Relaxed structures: amorphous Zr72La18Sc10 oxide

A learned potential made each cell by melting and quenching, and DFT then relaxed it at 0 K.

A cell of the glass, with its volume free (La6O65Sc4Zr25), relaxed in r2SCAN+rVV10:
100
Lattice="10.9432 0 0 0 10.9432 0 0 0 10.9432" pbc="T T T"
Sc 3.754 7.04 0.349
Zr 2.175 4.365 0.419
O 5.446 5.77 0.379
Zr 2.268 0.718 0.528
O 7.506 8.605 0.643
Zr 9.798 5.315 0.73
O 8.184 0.43 0.767
O 0.296 1.675 0.85
Zr 0.359 8.202 0.882
O 9.362 3.284 1.011
O 5.813 3.207 1.122
O 7.854 6.003 1.1
O 1.163 10.116 1.134
O 2.936 2.684 1.173
La 5.702 10.102 1.236
Zr 10.121 0.043 1.434
O 3.077 5.613 1.733
Zr 7.697 2.27 1.786
O 4.095 8.446 1.755
O 0.627 4.57 1.902
O 3.641 0.394 2.017
O 10.089 6.964 2.073
Sc 6.063 5.048 2.225
Zr 4.505 2.233 2.538
O 1.432 7.805 2.65
Zr 8.019 7.782 2.555
O 6.237 1.099 2.65
Zr 0.06 2.791 2.842
O 9.914 9.391 2.828
O 9.244 1.334 2.919
O 7.453 3.841 3.15
O 6.998 9.384 3.197
O 6.431 6.713 3.307
O 0.65 0.773 3.387
O 4.536 4.141 3.452
Zr 3.135 8.569 3.513
Zr 2.605 5.167 3.725
O 1.801 3.224 3.963
Zr 10.87 7.573 4.086
O 3.841 6.893 4.223
O 9.986 3.638 4.287
O 8.933 6.814 4.254
Zr 10.02 10.821 4.442
O 4.496 1.606 4.497
Sc 8.417 4.926 4.71
O 0.922 5.954 4.677
O 4.164 9.737 4.763
La 6.258 10.768 4.947
O 1.445 9.038 4.976
La 2.427 0.65 5.084
Zr 5.732 7.038 5.307
O 8.462 0.528 5.442
O 9.964 8.982 5.505
O 6.56 5.276 5.706
La 5.024 3.396 5.848
O 3.191 4.911 5.797
O 6.867 8.521 5.998
O 0.069 0.571 6.094
La 0.565 3.891 6.15
O 9.179 4.943 6.572
O 2.544 2.354 6.716
O 4.563 7.216 6.997
Zr 0.721 9.191 6.977
O 7.352 2.428 7.137
Sc 8.612 8.611 7.118
Zr 9.299 0.954 7.318
O 4.809 0.628 7.358
O 2.258 10.535 7.402
Zr 3.333 5.734 7.631
O 10.437 7.537 7.603
O 10.115 2.784 7.859
O 4.757 4.356 7.936
O 1.378 5.173 7.859
O 7.616 10.729 7.851
O 2.078 7.809 8.005
O 9.991 10.007 7.989
Zr 8.125 4.171 8.064
La 4.218 9.232 8.225
Zr 2.949 1.388 8.402
Zr 6.26 1.294 8.644
O 6.819 5.488 9.018
Zr 0.584 6.612 8.997
O 7.862 8.252 8.956
O 9.297 1.065 9.503
O 4.496 2.262 9.465
O 6.992 2.943 9.633
O 1.548 2.135 9.686
O 9.217 4.44 9.699
Zr 10.435 2.711 9.945
Zr 5.387 4.139 9.933
O 3.349 5.243 9.91
Zr 8.322 10.107 9.869
O 6.275 10.726 9.979
O 3.206 10.793 9.954
O 5.078 8.009 10.056
O 0.52 4.668 10.312
Zr 6.9 7.06 10.332
O 10.15 6.953 10.48
O 1.78 7.385 10.659
O 9.984 9.552 10.914

A cell of the glass, with its volume free (La7O65Sc3Zr25), relaxed in r2SCAN+rVV10:
100
Lattice="10.8821 0 0 0 10.8821 0 0 0 10.8821" pbc="T T T"
O 3.89 5.14 0.333
Zr 9.359 5.608 0.257
Sc 5.912 5.742 0.419
Zr 0.877 7.64 0.45
O 7.575 4.519 0.539
La 3.958 9.006 0.579
Zr 7.573 9.122 0.595
O 1.245 9.758 0.631
O 0.733 5.567 0.744
Zr 9.388 1.081 0.796
La 2.472 1.478 0.822
O 0.04 2.427 0.803
O 9.427 9.875 0.902
Zr 6.112 1.267 1.266
O 7.644 7.315 1.403
Zr 2.477 5.259 1.687
O 7.96 2.242 1.846
O 2.532 7.325 1.792
O 4.216 0.404 2.1
O 7.154 10.589 2.125
O 9.453 4.976 2.227
O 10.741 7.818 2.17
O 2.585 3.333 2.503
O 5.993 5.352 2.475
O 4.911 8.112 2.464
Zr 0.183 9.905 2.482
O 5.633 2.756 2.626
Zr 7.581 4.073 2.586
O 1.493 0.697 2.772
O 9.783 0.688 2.86
La 0.049 3.156 3.051
Sc 6.554 7.238 3.272
O 3.559 5.602 3.462
Sc 10.061 6.712 3.725
O 1.827 9.203 3.721
Zr 4.242 3.673 3.77
Zr 3.391 7.688 3.803
O 0.691 5.333 3.931
Zr 3.106 0.175 3.955
O 9.77 9.248 4.015
Zr 8.224 10.585 4.026
O 8.053 6.064 4.161
O 8.65 3.344 4.339
O 7.124 8.912 4.325
O 4.112 9.492 4.709
O 5.247 7.174 4.931
O 4.037 1.871 4.954
O 5.642 4.186 5.225
O 6.653 0.372 5.264
O 0.508 2.967 5.398
O 1.844 0.59 5.497
O 10.68 7.132 5.606
O 2.976 4.21 5.661
Zr 7.702 4.89 5.749
O 9.338 0.475 5.794
O 2.716 6.857 5.783
La 0.439 9.588 5.835
Zr 5.768 9.194 5.919
Zr 1.039 5.271 6.002
Zr 9.532 2.477 6.09
Zr 4.531 5.725 6.211
Zr 5.763 1.775 6.352
Zr 2.288 2.278 6.549
O 7.469 2.988 6.587
O 9.541 4.819 6.586
O 6.532 5.849 7.077
O 7.361 8.653 7.126
O 4.941 10.767 7.156
O 4.777 7.856 7.441
O 2.124 9.349 7.486
O 1.248 3.726 7.668
O 4.122 2.451 7.81
O 1.032 6.421 7.797
La 9.728 7.084 7.942
Zr 2.724 7.511 7.939
O 1.478 1.178 8.129
O 9.568 2.2 8.058
O 3.664 5.524 8.07
O 10.471 9.418 8.085
O 6.605 1.397 8.224
La 8.565 10.788 8.353
Zr 6.542 7.41 8.609
Zr 4.9 0.618 9.114
La 7.653 3.48 9.124
Zr 1.239 10.267 9.149
Zr 0.36 2.75 9.289
Zr 3.879 3.975 9.371
O 7.965 6.124 9.356
O 7.829 8.871 9.545
O 5.728 4.642 9.555
O 9.879 4.21 9.811
O 2.279 8.097 9.833
O 10.637 0.68 9.905
O 3.141 10.807 9.886
O 2.167 3.234 10.213
O 10.148 7.286 10.251
O 5.537 7.564 10.385
O 7.817 1.215 10.459
O 4.841 2.133 10.568
O 5.78 10.412 10.665

A cell of the glass, with its volume free (La6O65Sc4Zr25), relaxed in r2SCAN+rVV10:
100
Lattice="10.9173 0 0 0 10.9173 0 0 0 10.9173" pbc="T T T"
La 7.581 8.566 0.019
O 6.047 2.693 0.117
O 1.877 3.342 0.449
Zr 7.686 1.396 0.631
O 2.559 8.755 0.557
O 10.463 8.769 0.643
Zr 4.832 4.346 0.833
O 10.379 5.15 0.957
Zr 1.545 5.239 1.088
O 3.482 5.921 1.14
La 4.267 10.88 1.193
O 2.023 0.578 1.465
O 10.711 2.113 1.511
Zr 0.01 10.758 1.658
O 4.792 8.309 1.824
O 8.877 10.889 1.8
O 4.026 2.878 2.008
O 8.044 2.855 1.978
O 6.376 0.494 2.127
Zr 9.749 3.807 2.357
Zr 1.994 2.319 2.457
O 5.883 5.075 2.479
Zr 2.668 8.166 2.506
O 7.437 8.214 2.5
O 1.316 6.664 2.67
La 10.006 7.413 2.735
O 1.088 4.104 2.883
Zr 5.787 6.995 3.012
O 1.028 9.391 2.964
O 8.893 5.485 3.373
La 6.122 2.714 3.477
Zr 7.832 10.082 3.459
O 0.381 1.011 3.667
O 3.76 6.955 3.805
O 3.533 9.558 3.848
O 2.995 1.366 4.02
O 9.442 9.204 4.15
O 9.802 3.312 4.278
O 8.236 0.951 4.649
Zr 1.811 10.634 4.552
O 4.213 3.924 4.709
La 1.981 5.369 4.791
O 5.932 7.085 5.065
O 6.681 9.707 5.136
O 10.792 6.266 5.195
O 5.543 1.538 5.345
Zr 10.031 1.656 5.338
O 7.169 4.252 5.32
Zr 9.122 5.105 5.39
Zr 3.829 8.314 5.527
O 1.663 3.047 5.674
O 1.861 8.581 5.658
Zr 5.439 5.062 5.844
Zr 3.61 2.144 5.937
O 0.304 0.062 6.027
O 8.432 6.956 6.12
O 3.018 0.103 6.313
Zr 6.966 0.451 6.326
O 3.643 6.349 6.262
La 10.437 8.381 6.443
O 10.059 3.507 6.647
Zr 6.958 8.12 6.79
O 4.999 8.973 7.107
O 4.576 3.66 7.214
O 8.589 1.44 7.252
O 8.192 9.797 7.291
Zr 1.046 3.355 7.595
O 1.768 5.182 7.641
Sc 1.508 0.236 7.746
O 5.745 6.045 7.652
O 5.653 0.833 7.885
O 2.656 2.084 7.942
Zr 3.599 5.668 8.239
O 8.855 5.277 8.287
O 0.08 1.604 8.366
Sc 8.889 3.233 8.381
O 10.866 9.838 8.375
O 10.758 7.462 8.666
Zr 4.443 10.196 8.724
Zr 9.369 0.186 8.805
O 6.905 3.62 8.752
O 7.234 7.767 8.757
Zr 5.114 2.571 9.03
O 2.474 9.929 8.997
O 3.387 7.369 9.093
Zr 7.062 5.733 9.204
O 10.827 3.943 9.346
O 4.154 4.283 9.756
Zr 10.233 5.888 9.777
O 4.293 0.927 10.015
Zr 0.949 8.693 9.997
O 9.04 2.065 10.081
O 7.87 10.713 10.128
O 5.237 9.294 10.303
Sc 0.31 2.231 10.503
O 0.07 0.164 10.556
O 8.491 6.438 10.636
O 1.157 6.6 10.565
O 5.818 6.201 10.804
Sc 4.235 7.54 10.858

A cell of the glass, with its volume free (La7O67Sc3Zr26), relaxed in r2SCAN+rVV10:
103
Lattice="11.1102 0 0 0 11.1102 0 0 0 11.1102" pbc="T T T"
O 7.162 6.448 0.125
O 4.701 1.995 0.273
O 10.323 2.571 0.333
Zr 3.168 8.873 0.332
O 6.976 3.911 0.395
O 10.862 5.213 0.412
O 5.011 7.938 0.466
O 1.993 1.682 0.588
Zr 9.402 9.475 0.565
Zr 8.692 5.167 0.675
O 7.583 1.131 0.857
O 3.833 10.574 1.13
La 5.263 5.426 1.162
Zr 0.398 7.094 1.225
O 10.247 0.107 1.44
La 6.145 10.348 1.629
O 9.438 6.687 1.817
Zr 3.603 1.432 1.982
La 0.995 3.75 2.02
O 2.127 8.309 2.032
O 8.135 9.299 2.141
Zr 9.05 1.894 2.194
O 10.661 8.76 2.233
O 3.391 3.526 2.296
O 8.693 3.941 2.458
O 1.12 6.025 2.799
O 7.113 6.714 2.991
O 5.193 0.962 3.118
O 10.829 2.152 3.064
O 4.071 6.38 3.3
O 2.407 0.761 3.438
Zr 9.015 7.955 3.402
O 5.344 9.258 3.446
O 5.93 4.198 3.461
La 0.309 11.006 3.598
O 8.317 0.837 3.868
Zr 2.309 7.424 3.877
Sc 3.929 4.522 3.989
Zr 7.709 5.095 4.122
Sc 5.727 7.525 4.243
O 9.378 6.267 4.548
O 1.997 4.15 4.74
O 1.731 9.327 4.656
La 3.931 10.499 4.749
La 6.368 2.191 4.789
O 10.01 9.517 4.927
O 7.593 8.519 5.046
O 1.031 6.934 5.408
O 3.959 7.925 5.389
O 8.321 3.711 5.52
O 6.639 6.168 5.63
Zr 8.153 10.465 5.593
O 0.857 1.856 5.895
O 4.407 4.057 5.876
La 10.85 5.009 5.852
O 6.272 0.076 5.982
O 3.999 1.498 5.959
Zr 2.555 2.85 6.176
Zr 0.47 8.733 6.281
Zr 7.777 7.339 6.937
O 9.034 0.652 6.988
O 6.4 2.607 7.059
O 3.973 10.163 7.189
O 9.026 5.65 7.252
O 10.101 7.838 7.293
O 0.702 10.558 7.349
Sc 10.879 1.336 7.382
Zr 4.014 8.041 7.397
O 7.987 9.52 7.448
Zr 5.098 0.867 7.681
O 10.256 3.309 7.711
Zr 8.144 3.701 7.662
O 1.941 8.314 7.69
Zr 4.961 4.337 7.821
O 3.75 6.094 7.971
O 5.943 7.824 7.969
O 2.764 3.594 8.063
O 6.715 4.981 8.331
O 0.532 5.474 8.611
Zr 2.279 10.223 8.619
O 3.24 0.909 8.802
Zr 8.217 11.001 8.815
O 5.056 2.627 9.005
Zr 10.017 6.74 8.988
O 8.15 7.362 9.011
O 6.276 0.269 9.224
O 0.608 1.759 9.236
O 8.165 2.124 9.172
O 3.732 8.888 9.439
Zr 2.423 5.653 9.465
Zr 10.88 3.697 9.73
O 9.152 4.84 9.738
Zr 3.199 2.584 10.027
Zr 6.475 7.89 10.013
O 9.841 10.775 10.003
O 4.112 4.698 10.224
O 1.695 3.971 10.493
O 1.543 10.178 10.54
Zr 6.605 2.234 10.554
O 7.563 9.486 10.591
O 10.361 7.95 10.656
O 2.013 7.011 10.875
Zr 0.313 0.756 10.96

A cell of the glass, with its volume free (La6O67Sc4Zr26), relaxed in r2SCAN+rVV10:
103
Lattice="10.9667 0 0 0 10.9667 0 0 0 10.9667" pbc="T T T"
La 7.834 6.315 0.143
La 1.588 10.007 0.148
O 5.577 10.962 0.077
Sc 4.922 4.282 0.311
Zr 7.542 10.152 0.276
O 0.684 3.266 0.44
O 1.497 5.535 0.417
O 8.658 0.899 0.72
O 3.149 1.076 0.662
O 6.719 8.327 0.75
O 0.276 0.97 0.863
O 2.568 8.033 0.915
O 4.176 5.99 1.102
O 6.753 4.344 1.196
O 9.366 3.484 1.427
Zr 4.715 7.981 1.426
O 9.094 9.468 1.456
Zr 10.782 4.982 1.577
O 3.539 3.579 1.845
Zr 4.882 0.471 1.971
Zr 1.74 2.107 2.016
O 9.24 6.25 1.964
Zr 9.958 0.187 2.281
O 0.641 9.698 2.271
O 4.006 9.716 2.298
Zr 2.686 5.438 2.411
O 6.751 10.5 2.58
O 6.04 2.056 2.829
Zr 7.704 3.478 2.793
O 0.877 6.443 2.825
O 1.069 3.93 2.859
O 5.998 7.268 2.966
O 3.445 7.261 3.204
La 8.133 8.227 3.21
O 3.374 1.423 3.282
O 8.735 1.678 3.252
Zr 1.607 8.333 3.297
O 0.569 1.211 3.458
Sc 4.613 3.208 3.781
O 9.005 4.277 4.146
O 6.202 4.624 4.067
O 3.587 4.94 4.248
O 9.192 10.461 4.233
Zr 7.338 0.544 4.292
O 10.619 8.3 4.416
Zr 4.969 6.534 4.506
O 1.865 9.808 4.759
O 5.276 0.297 5.013
La 10.631 6.001 4.995
Zr 3.103 0.55 5.147
La 10.454 2.568 5.119
O 7.21 2.506 5.192
O 8.084 6.526 5.169
O 7.061 9 5.306
O 1.866 7.049 5.426
Zr 10.799 9.985 5.5
O 4.121 2.562 5.68
O 0.961 4.213 5.724
O 4.474 8.17 5.674
Zr 7.402 4.582 5.891
O 1.643 1.354 6.187
O 5.383 5.7 6.418
Zr 5.565 9.806 6.541
O 7.346 0.302 6.558
Sc 5.841 1.879 6.608
La 2.88 4.516 6.643
O 9.286 4.234 6.745
Zr 8.019 7.76 6.725
Zr 2.619 8.323 6.679
O 3.536 10.234 6.697
O 10.244 0.775 6.757
O 9.319 9.36 6.984
O 10.096 7.026 7.175
O 0.912 9.438 7.188
O 6.486 3.501 7.489
O 7.629 6.033 7.807
O 6.293 8.323 7.823
Zr 8.74 0.213 8.036
O 3.339 6.861 7.952
O 5.332 0.494 8.052
Zr 1.198 0.809 8.113
Zr 9.81 5.325 8.366
Zr 5.423 6.554 8.392
O 0.88 5.064 8.554
O 2.795 2.35 8.668
Zr 10.457 8.572 8.707
O 0.207 2.327 9.072
O 8.311 1.764 9.234
O 10.721 10.607 9.228
O 2.624 10.795 9.197
Sc 7.057 3.417 9.34
O 8.313 9.683 9.426
O 1.275 8.113 9.492
Zr 4.251 1.017 9.659
O 3.463 4.842 9.681
O 9.637 6.976 9.72
Zr 1.724 3.755 9.759
O 6.122 5.263 9.794
O 8.961 4.234 9.897
O 4.591 7.608 10.121
O 5.376 2.646 10.16
Zr 2.7 6.806 10.169
Zr 9.817 2.275 10.724

A cell of the glass, with its volume free (La6O65Sc4Zr25), relaxed in r2SCAN+rVV10:
100
Lattice="10.8919 0 0 0 10.8919 0 0 0 10.8919" pbc="T T T"
Zr 2.936 0.927 0.071
O 10.562 8.105 0.277
O 7.605 3.875 0.48
O 5.685 10.377 0.58
O 1.066 10.726 0.599
O 4.573 2.053 0.95
O 3.452 7.491 0.887
O 10.342 2.382 1.2
O 2.026 2.538 1.185
O 9.851 5.298 1.335
Zr 9.054 8.844 1.4
Zr 0.607 4.103 1.462
O 4.563 4.957 1.46
Zr 6.593 5.385 1.46
O 9.519 10.784 1.537
Zr 8.414 2.46 1.854
O 3.221 0.182 2.105
Zr 5.23 0.642 2.246
O 7.796 6.886 2.165
Sc 3.588 3.34 2.251
O 2.164 5.155 2.319
O 7.212 1.139 2.693
La 0.9 0.713 2.82
Zr 3.767 6.61 2.785
O 7.567 9.339 2.806
O 10.138 7.629 2.899
O 7.84 4.172 2.986
O 4.92 8.442 3.096
Zr 9.393 5.785 3.32
O 5.737 5.994 3.355
O 10.765 4.258 3.493
O 4.902 2.566 3.552
O 9.645 1.731 3.67
O 2.419 8.055 3.727
Zr 6.768 7.816 3.923
O 10.353 10.026 3.935
Zr 8.416 10.78 3.932
O 2.316 2.781 3.975
O 4.962 0.082 4.24
Zr 0.492 8.3 4.337
O 3.446 5.442 4.588
Zr 1.463 4.638 4.786
Zr 3.899 9.28 4.776
La 6.34 3.976 4.9
O 8.111 6.439 4.895
Zr 3.627 1.59 5.034
O 2.44 10.761 5.009
O 0.082 6.358 5.063
O 7.756 1.364 5.313
O 7.334 9.439 5.305
Zr 9.622 2.341 5.599
O 5.195 7.693 5.554
O 0.484 3.29 5.924
O 8.498 3.978 6.103
O 5.303 2.193 6.215
O 0.163 8.873 6.194
Sc 6.505 0.562 6.55
Zr 3.862 6.311 6.512
O 2.704 8.109 6.537
O 4.8 10.161 6.627
O 10.084 0.715 6.685
O 2.03 5.478 6.737
O 2.889 1.962 6.916
O 5.317 4.872 6.918
Zr 8.839 5.906 6.885
Sc 6.254 8.698 7.119
O 7.131 6.944 7.443
Zr 0.888 7.254 7.419
Zr 9.814 9.807 7.605
O 7.685 10.064 7.741
O 10.615 5.438 7.787
O 9.66 7.669 7.848
La 2.686 10.567 7.779
Zr 4.606 2.671 8.164
La 1.032 3.34 8.224
O 6.744 1.534 8.41
O 4.328 6.748 8.525
O 0.768 9.439 8.592
O 8.142 5.011 8.751
Zr 6.132 5.765 8.76
O 3.185 3.856 8.889
O 5.734 9.17 9.062
O 4.081 1.091 9.224
O 9.774 2.607 9.24
O 5.828 3.866 9.377
O 1.463 7.067 9.351
O 1.35 1.307 9.515
Zr 7.78 2.97 9.489
O 9.389 10.507 9.511
Zr 7.279 10.515 9.793
La 9.987 6.16 10.045
O 3.217 9.705 10.187
La 3.103 5.578 10.355
Zr 10.415 0.987 10.523
O 0.902 4.653 10.45
Sc 1.361 8.855 10.457
O 6.01 6.567 10.713
Zr 4.927 8.658 10.788
O 7.737 8.843 10.803
O 7.983 1.406 10.859
